Relaxed surfaces of La2Y2CaW2O12 (C2/m)

Miller indices refer to the conventional cell with roughly a = 12.6 Å, b = 5.9 Å, c = 7.8 Å, beta = 107.0°. A slab's termination, or an adsorbate's site, needn't be the most stable one. Unless it was free, the lattice is the bulk crystal's, which may come from another functional.

A (11-2) slab (4 Ca, 8 La, 48 O, 8 W and 8 Y atoms), relaxed in r2SCAN:
76
Lattice="6.9789 0 0 -0.328 11.9895 0 0 0 27.8645" pbc="T T F"
O 4.065 4.866 7.87
O 3.678 2.094 8.143
O 6.705 3.984 8.059
O -0.122 8.178 8.351
W 5.071 3.243 8.543
O 3.347 10.056 8.474
O 6.104 1.536 8.827
La 0.648 6.216 8.849
Y 4.776 8.584 9.09
Ca 1.102 10.101 9.096
La 1.318 2.158 9.213
Y 4.132 11.981 9.242
O 2.918 6.974 9.517
W 3.934 5.171 9.771
O 2.291 0.195 9.93
O 5.487 6.244 9.931
O 5.738 10.407 9.864
O 2.26 4.337 9.979
O 4.975 3.566 10.431
O 1.578 9.128 11.069
O 4.667 0.432 11.449
O 1.067 6.401 11.415
O 4.283 8.323 11.374
O 1.055 2.263 11.527
W 2.59 7.486 11.574
O 3.599 5.719 11.823
La 5.307 10.442 12.136
Y 2.554 0.674 12.162
Ca 5.761 2.39 12.304
Y 1.924 4.156 12.418
La 5.822 6.37 12.529
O 0.513 11.165 12.826
O 3.439 2.576 13.031
W 1.535 9.338 13.026
O 3.039 10.453 13.124
O 6.8 4.391 13.202
O -0.154 8.534 13.21
O 2.578 7.714 13.54
O 6.452 1.328 14.325
O 2.204 0.507 14.654
O 2.229 4.651 14.662
O 5.663 10.578 14.74
O 5.591 6.465 14.834
W 0.188 11.693 14.838
O 1.21 9.866 15.039
La 3.208 2.671 15.335
Y 0.127 4.885 15.447
Ca 3.269 6.651 15.561
Y 6.476 8.367 15.702
La 3.394 10.589 15.729
O 5.431 3.322 16.042
W 6.44 1.555 16.291
O 0.996 6.778 16.338
O 0.984 2.64 16.45
O 4.363 8.609 16.415
O 4.747 0.718 16.49
O 0.144 11.903 16.796
O 4.054 5.475 17.433
O 3.543 2.797 17.933
O 6.77 4.704 17.885
O -0.24 8.846 17.934
O 2.964 10.624 18
W 5.096 3.87 18.094
O 6.112 2.068 18.347
Y 4.57 9.049 18.622
La 0.733 6.883 18.652
Y 4.253 0.458 18.775
Ca 0.621 10.929 18.769
La 1.403 2.825 19.015
O 2.926 7.505 19.038
W 3.959 5.798 19.322
O 5.355 10.974 19.39
O 2.173 0.863 19.513
O 5.351 6.947 19.722
O 2.325 5.058 19.805
O 4.965 4.175 19.994

A (10-1) slab (3 Ca, 6 La, 36 O, 6 W and 6 Y atoms), relaxed in r2SCAN:
57
Lattice="5.8442 0 0 0 12.4027 0 0 0 26.0506" pbc="T T F"
O 2.922 6.761 7.845
O 0 6.777 8.067
Y 0 4.462 8.39
La 2.922 10.893 8.441
O 1.36 2.865 8.712
O 4.484 2.865 8.712
O 1.464 9.113 8.838
O 4.38 9.113 8.838
W 1.627 7.292 9.23
W 4.218 7.292 9.23
Ca 0 1.19 9.425
O 1.396 5.486 9.901
O 4.449 5.486 9.901
O 1.491 11.728 9.892
O 4.354 11.728 9.892
La 2.922 3.578 10.162
O 0 7.726 10.535
Y 0 10.042 10.547
O 2.922 7.588 10.727
O 0 1.81 11.564
O 2.922 1.735 11.765
Y 2.922 11.762 11.798
La 0 5.868 12.054
O 1.455 10.146 12.285
O 4.389 10.146 12.285
O 1.515 3.963 12.541
O 4.33 3.963 12.541
W 1.299 2.164 13.025
W 4.545 2.164 13.025
Ca 2.922 8.365 13.025
O 1.515 0.365 13.51
O 4.33 0.365 13.51
O 1.455 6.585 13.766
O 4.389 6.585 13.766
La 0 10.863 13.996
O 2.922 2.593 14.286
Y 2.922 4.969 14.252
O 0 2.518 14.486
O 2.922 9.143 15.324
Y 0 6.689 15.503
O 0 9.005 15.516
La 2.922 0.75 15.888
O 1.396 11.245 16.15
O 4.449 11.245 16.15
O 1.491 5.003 16.158
O 4.354 5.003 16.158
Ca 0 3.139 16.626
W 1.627 9.439 16.821
W 4.218 9.439 16.821
O 1.464 7.618 17.212
O 4.38 7.618 17.212
O 1.36 1.463 17.339
O 4.484 1.463 17.339
La 2.922 5.838 17.609
Y 0 12.269 17.661
O 0 9.954 17.984
O 2.922 9.97 18.206

A (001) slab (2 Ca, 4 La, 24 O, 4 W and 4 Y atoms), relaxed in r2SCAN with the first 16 atoms held:
38
Lattice="5.8442 0 0 -2.9221 6.3377 0 0 0 28.9863" pbc="T T F"
Y 2.922 1.521 11.914
O -1.449 3.17 12.402
O 1.449 3.17 12.402
Ca 2.922 5.009 12.884
O 1.473 0.511 13.366
O 4.371 0.511 13.366
Y 0 2.16 13.855
La 2.922 0.146 15.132
O 2.922 4.25 15.137
O 0 4.078 15.27
O 1.4 1.929 15.904
O 4.444 1.929 15.904
W -1.633 3.681 16.54
W 1.633 3.681 16.54
O -1.4 5.433 17.177
O 1.4 5.433 17.177
O 0 0.587 7.809
O 2.922 0.464 7.976
La 2.922 2.754 8.161
O -1.46 4.532 8.684
O 1.46 4.532 8.684
W -1.63 6.303 9.166
W 1.63 6.303 9.166
O 1.531 1.808 9.818
O 4.313 1.808 9.818
O 0 5.972 10.466
La 0 3.551 10.647
O 2.922 5.921 10.635
O 0 3.266 17.81
La 0 0.872 17.95
O 2.922 3.091 17.928
Y 0 5.084 19.349
O 1.447 0.508 19.771
O 4.397 0.508 19.771
Ca 2.922 2.403 20.088
O -1.531 4.153 20.599
O 1.531 4.153 20.599
Y 2.922 5.654 20.99

A (20-1) slab (4 Ca, 8 La, 48 O, 8 W and 8 Y atoms), relaxed in r2SCAN:
76
Lattice="8.6917 0 0 -3.9296 11.0081 0 0 0 26.9618" pbc="T T F"
Ca 2.53 0.907 8.293
La -1.005 2.836 8.32
La 5.729 8.171 8.33
O 0.864 1.87 9.179
O -2.088 10.109 9.157
O 6.935 0.95 9.45
O 4.198 1.485 9.416
O 5.868 3.691 9.392
O -0.214 4.454 9.377
O 4.908 6.346 9.421
O -1.293 7.433 9.36
O 2.123 6.98 9.465
O 3.977 9.183 9.466
O 3.148 4.205 9.744
O 1.219 9.771 9.738
Y 0.17 0.064 10.57
W 5.507 0.571 10.615
W 4.597 3.052 10.61
Y -1.761 5.581 10.597
W 3.464 6.069 10.574
W 2.618 8.51 10.578
Y 1.197 3.562 10.899
Y -0.734 9.014 10.868
O 4.942 4.84 11.564
O 2.985 10.407 11.58
O 5.947 2.149 11.792
O 3.951 7.599 11.763
O 3.241 2.72 11.906
O 2.293 5.404 11.93
O 1.294 8.296 11.937
O 0.337 10.964 11.918
O 0.536 1.728 12.04
O -2.406 10.006 12.011
O -0.438 4.52 12.131
O -1.399 7.249 12.107
La 2.374 0.841 13.201
La 0.438 6.37 13.222
Ca 7.535 2.712 13.496
Ca 5.576 8.174 13.466
La 3.982 4.516 13.74
La 2.046 10.045 13.761
O 4.858 6.366 14.83
O 5.819 3.637 14.855
O 3.884 9.158 14.922
O 6.826 0.88 14.951
O 3.126 2.59 15.025
O 2.127 5.482 15.032
O 0.153 10.931 15.044
O 1.179 8.166 15.056
O 0.469 3.287 15.198
O -1.527 8.737 15.17
O 1.435 0.479 15.382
O -0.522 6.046 15.398
Y 5.154 1.872 16.093
Y 3.223 7.324 16.063
W -1.087 10.315 16.347
W 1.802 2.376 16.384
W 0.956 4.817 16.388
Y 6.181 5.305 16.365
W -0.177 7.834 16.352
Y 4.25 10.822 16.391
O 3.201 1.115 17.224
O 1.272 6.681 17.218
O 0.443 1.703 17.496
O 2.297 3.906 17.497
O -0.488 4.54 17.541
O 0.222 9.401 17.546
O -2.515 9.936 17.512
O 5.713 3.453 17.601
O 4.634 6.432 17.585
O -1.448 7.195 17.57
O 6.508 0.777 17.804
O 3.556 9.016 17.783
La 7.383 2.715 18.632
La 5.425 8.05 18.642
Ca 1.89 9.979 18.668
